Relaxed crystal structures

KSi (P-43n), relaxed in r2SCAN:
{"group": "P-43n", "cell": {"a": 12.622}, "sites": [["K", "8e", 0.3337, 0.3337, 0.3337], ["K", "24i", 0.3366, 0.1407, 0.0658], ["Si", "8e", 0.0676, 0.0676, 0.0676], ["Si", "24i", 0.0623, 0.3169, 0.4269]]}

Cs7NaSi8 (Pa-3), relaxed in r2SCAN:
{"group": "Pa-3", "cell": {"a": 13.558}, "sites": [["Na", "4a", 0, 0, 0], ["Cs", "4b", 0.5, 0.5, 0.5], ["Cs", "24d", 0.9565, 0.274, 0.3118], ["Si", "8c", 0.1934, 0.1934, 0.1934], ["Si", "24d", 0.1963, 0.076, 0.062]]}

Cs7LiSi8 (Pa-3), relaxed in r2SCAN:
{"group": "Pa-3", "cell": {"a": 13.427}, "sites": [["Li", "4a", 0, 0, 0], ["Cs", "4b", 0.5, 0.5, 0.5], ["Cs", "24d", 0.9522, 0.2718, 0.3086], ["Si", "8c", 0.1858, 0.1858, 0.1858], ["Si", "24d", 0.1882, 0.0666, 0.0538]]}

K7NaSi8 (Pa-3), relaxed in r2SCAN:
{"group": "Pa-3", "cell": {"a": 12.646}, "sites": [["Na", "4a", 0, 0, 0], ["K", "4b", 0.5, 0.5, 0.5], ["K", "24d", 0.9595, 0.2747, 0.313], ["Si", "8c", 0.2026, 0.2026, 0.2026], ["Si", "24d", 0.2059, 0.0772, 0.0615]]}

K6MgSi8 (Pa-3), relaxed in r2SCAN:
{"group": "Pa-3", "cell": {"a": 12.654}, "sites": [["Mg", "4a", 0, 0, 0], ["K", "24d", 0.9526, 0.2485, 0.3261], ["Si", "8c", 0.1896, 0.1896, 0.1896], ["Si", "24d", 0.1939, 0.0775, 0.0399]]}

K6CaSi8 (Pa-3), relaxed in r2SCAN:
{"group": "Pa-3", "cell": {"a": 12.9}, "sites": [["Ca", "4a", 0, 0, 0], ["K", "24d", 0.9542, 0.2426, 0.329], ["Si", "8c", 0.1985, 0.1985, 0.1985], ["Si", "24d", 0.2006, 0.0862, 0.0518]]}

Cs6MgSi8 (Pa-3), relaxed in r2SCAN:
{"group": "Pa-3", "cell": {"a": 13.549}, "sites": [["Mg", "4a", 0, 0, 0], ["Cs", "24d", 0.9491, 0.2454, 0.3259], ["Si", "8c", 0.1786, 0.1786, 0.1786], ["Si", "24d", 0.182, 0.0762, 0.0373]]}

K6BeSi8 (Pa-3), relaxed in r2SCAN:
{"group": "Pa-3", "cell": {"a": 12.456}, "sites": [["Be", "4a", 0, 0, 0], ["K", "24d", 0.949, 0.2457, 0.3218], ["Si", "8c", 0.179, 0.179, 0.179], ["Si", "24d", 0.1801, 0.0675, 0.0243]]}

K6MgSi8 (R-3), relaxed in r2SCAN:
{"group": "R-3", "cell": {"a": 11.45, "c": 12.709}, "sites": [["Mg", "3a", 0, 0, 0], ["K", "18f", 0.3613, 0.0649, -0.0182], ["Si", "6c", 0, 0, 0.33], ["Si", "18f", 0.1137, 0.9809, 0.1793]]}

Na6MgSi8 (Pa-3), relaxed in r2SCAN:
{"group": "Pa-3", "cell": {"a": 11.604}, "sites": [["Mg", "4a", 0, 0, 0], ["Na", "24d", 0.9576, 0.247, 0.3314], ["Si", "8c", 0.2047, 0.2047, 0.2047], ["Si", "24d", 0.2099, 0.0817, 0.0417]]}

K6MgSi8 (R-3c), relaxed in r2SCAN:
{"group": "R-3c", "cell": {"a": 11.302, "c": 26.38}, "sites": [["Mg", "6a", 0, 0, 0.25], ["K", "18e", 0.3686, 0, 0.25], ["K", "18e", 0.6988, 0, 0.25], ["Si", "12c", 0, 0, 0.4085], ["Si", "36f", 0.1337, 1.0179, 0.3356]]}

K6MgSi8 (Pnnm), relaxed in r2SCAN:
{"group": "Pnnm", "cell": {"a": 7.686, "b": 12.073, "c": 10.147}, "sites": [["K", "4g", 0.2695, 0.4362, 0], ["K", "8h", 0.1719, 0.6551, 0.3011], ["Mg", "2a", 0, 0, 0], ["Si", "4g", 0.0344, 0.7701, 0], ["Si", "4g", 0.3392, 0.7284, 0], ["Si", "8h", 0.2447, 0.8834, 0.1233]]}
